Relaxed structures: Rb2MgCdF6

In Rb2MgCdF6, one Cd atom in 4 was replaced by Al, Zn or Bi. All runs used one cell of 40 atoms, in which the atoms and the lattice relaxed.

Rb2MgCdF6 (P4/mmm), relaxed in r2SCAN:
{"group": "P4/mmm", "cell": {"a": 5.962, "c": 4.282}, "sites": [["Cd", "1c", 0.5, 0.5, 0], ["F", "1b", 0, 0, 0.5], ["F", "1d", 0.5, 0.5, 0.5], ["F", "4j", 0.2348, 0.2348, 0], ["Mg", "1a", 0, 0, 0], ["Rb", "2e", 0, 0.5, 0.5]]}

Rb2MgCdF6 (P4/mmm), relaxed in PBEsol:
{"group": "P4/mmm", "cell": {"a": 5.963, "c": 4.279}, "sites": [["Cd", "1c", 0.5, 0.5, 0], ["F", "1b", 0, 0, 0.5], ["F", "1d", 0.5, 0.5, 0.5], ["F", "4j", 0.2354, 0.2354, 0], ["Mg", "1a", 0, 0, 0], ["Rb", "2e", 0, 0.5, 0.5]]}

Rb2MgCdF6 (P4/mmm), relaxed in r2SCAN+D3(BJ)-ATM:
{"group": "P4/mmm", "cell": {"a": 5.944, "c": 4.269}, "sites": [["Cd", "1c", 0.5, 0.5, 0], ["F", "1b", 0, 0, 0.5], ["F", "1d", 0.5, 0.5, 0.5], ["F", "4j", 0.2348, 0.2348, 0], ["Mg", "1a", 0, 0, 0], ["Rb", "2e", 0, 0.5, 0.5]]}

Al substituting for Cd in Rb2MgCdF6 (P4/mmm), 1 in 4, relaxed in r2SCAN:
{"group": "I4/mmm", "cell": {"a": 11.856, "c": 8.531}, "sites": [["Al", "2b", 0, 0, 0.5], ["Cd", "2a", 0, 0, 0], ["Cd", "4c", 0, 0.5, 0], ["F", "4d", 0, 0.5, 0.25], ["F", "4e", 0, 0, 0.2934], ["F", "8f", 0.25, 0.25, 0.25], ["F", "8h", 0.1124, 0.1124, 0.5], ["F", "8h", 0.1401, 0.1401, 0], ["F", "16l", 0.1255, 0.3579, 0.5], ["Mg", "8h", 0.2443, 0.2443, 0.5], ["Rb", "16n", 0, 0.2485, 0.2415]]}

Al substituting for Cd in Rb2MgCdF6 (P4/mmm), 1 in 4, relaxed in PBEsol:
{"group": "I4/mmm", "cell": {"a": 11.869, "c": 8.515}, "sites": [["Al", "2b", 0, 0, 0.5], ["Cd", "2a", 0, 0, 0], ["Cd", "4c", 0, 0.5, 0], ["F", "4d", 0, 0.5, 0.25], ["F", "4e", 0, 0, 0.291], ["F", "8f", 0.25, 0.25, 0.25], ["F", "8h", 0.1123, 0.1123, 0.5], ["F", "8h", 0.138, 0.138, 0], ["F", "16l", 0.1262, 0.3583, 0.5], ["Mg", "8h", 0.2455, 0.2455, 0.5], ["Rb", "16n", 0, 0.249, 0.2431]]}

Al substituting for Cd in Rb2MgCdF6 (P4/mmm), 1 in 4, relaxed in r2SCAN+D3(BJ)-ATM:
{"group": "I4/mmm", "cell": {"a": 11.818, "c": 8.504}, "sites": [["Al", "2b", 0, 0, 0.5], ["Cd", "2a", 0, 0, 0], ["Cd", "4c", 0, 0.5, 0], ["F", "4d", 0, 0.5, 0.25], ["F", "4e", 0, 0, 0.293], ["F", "8f", 0.25, 0.25, 0.25], ["F", "8h", 0.1126, 0.1126, 0.5], ["F", "8h", 0.1402, 0.1402, 0], ["F", "16l", 0.1254, 0.3578, 0.5], ["Mg", "8h", 0.244, 0.244, 0.5], ["Rb", "16n", 0, 0.2486, 0.2412]]}

Zn substituting for Cd in Rb2MgCdF6 (P4/mmm), 1 in 4, relaxed in r2SCAN:
{"group": "I4/mmm", "cell": {"a": 11.839, "c": 8.452}, "sites": [["Cd", "2a", 0, 0, 0], ["Cd", "4c", 0, 0.5, 0], ["F", "4d", 0, 0.5, 0.25], ["F", "4e", 0, 0, 0.264], ["F", "8f", 0.25, 0.25, 0.25], ["F", "8h", 0.1254, 0.1254, 0.5], ["F", "8h", 0.1326, 0.1326, 0], ["F", "16l", 0.1314, 0.3651, 0.5], ["Mg", "8h", 0.2474, 0.2474, 0.5], ["Rb", "16n", 0, 0.2477, 0.251], ["Zn", "2b", 0, 0, 0.5]]}

Zn substituting for Cd in Rb2MgCdF6 (P4/mmm), 1 in 4, relaxed in PBEsol:
{"group": "I4/mmm", "cell": {"a": 11.841, "c": 8.449}, "sites": [["Cd", "2a", 0, 0, 0], ["Cd", "4c", 0, 0.5, 0], ["F", "4d", 0, 0.5, 0.25], ["F", "4e", 0, 0, 0.2637], ["F", "8f", 0.25, 0.25, 0.25], ["F", "8h", 0.1252, 0.1252, 0.5], ["F", "8h", 0.1322, 0.1322, 0], ["F", "16l", 0.1311, 0.3653, 0.5], ["Mg", "8h", 0.2474, 0.2474, 0.5], ["Rb", "16n", 0, 0.2475, 0.2513], ["Zn", "2b", 0, 0, 0.5]]}

Zn substituting for Cd in Rb2MgCdF6 (P4/mmm), 1 in 4, relaxed in r2SCAN+D3(BJ)-ATM:
{"group": "I4/mmm", "cell": {"a": 11.804, "c": 8.427}, "sites": [["Cd", "2b", 0, 0, 0.5], ["Cd", "4c", 0, 0.5, 0], ["F", "4d", 0, 0.5, 0.25], ["F", "4e", 0, 0, 0.2361], ["F", "8f", 0.25, 0.25, 0.25], ["F", "8h", 0.1254, 0.1254, 0], ["F", "8h", 0.1327, 0.1327, 0.5], ["F", "16l", 0.1314, 0.3651, 0], ["Mg", "8h", 0.2473, 0.2473, 0], ["Rb", "16n", 0, 0.2478, 0.2492], ["Zn", "2a", 0, 0, 0]]}

Bi substituting for Cd in Rb2MgCdF6 (P4/mmm), 1 in 4, relaxed in r2SCAN:
{"group": "I4/mmm", "cell": {"a": 12.073, "c": 8.73}, "sites": [["Bi", "2b", 0, 0, 0.5], ["Cd", "2a", 0, 0, 0], ["Cd", "4c", 0, 0.5, 0], ["F", "4d", 0, 0.5, 0.25], ["F", "4e", 0, 0, 0.2455], ["F", "8f", 0.25, 0.25, 0.25], ["F", "8h", 0.1334, 0.1334, 0.5], ["F", "8h", 0.1336, 0.1336, 0], ["F", "16l", 0.1335, 0.3641, 0.5], ["Mg", "8h", 0.2484, 0.2484, 0], ["Rb", "16n", 0, 0.2573, 0.2415]]}

Bi substituting for Cd in Rb2MgCdF6 (P4/mmm), 1 in 4, relaxed in PBEsol:
{"group": "I4/mmm", "cell": {"a": 12.077, "c": 8.722}, "sites": [["Bi", "2b", 0, 0, 0.5], ["Cd", "2a", 0, 0, 0], ["Cd", "4c", 0, 0.5, 0], ["F", "4d", 0, 0.5, 0.25], ["F", "4e", 0, 0, 0.2465], ["F", "8f", 0.25, 0.25, 0.25], ["F", "8h", 0.1328, 0.1328, 0.5], ["F", "8h", 0.1331, 0.1331, 0], ["F", "16l", 0.1334, 0.3645, 0.5], ["Mg", "8h", 0.2484, 0.2484, 0], ["Rb", "16n", 0, 0.2582, 0.2404]]}

Bi substituting for Cd in Rb2MgCdF6 (P4/mmm), 1 in 4, relaxed in r2SCAN+D3(BJ)-ATM:
{"group": "I4/mmm", "cell": {"a": 12.034, "c": 8.704}, "sites": [["Bi", "2b", 0, 0, 0.5], ["Cd", "2a", 0, 0, 0], ["Cd", "4c", 0, 0.5, 0], ["F", "4d", 0, 0.5, 0.25], ["F", "4e", 0, 0, 0.2453], ["F", "8f", 0.25, 0.25, 0.25], ["F", "8h", 0.1336, 0.1336, 0.5], ["F", "8h", 0.1336, 0.1336, 0], ["F", "16l", 0.1334, 0.3642, 0.5], ["Mg", "8h", 0.2484, 0.2484, 0], ["Rb", "16n", 0, 0.2572, 0.2417]]}
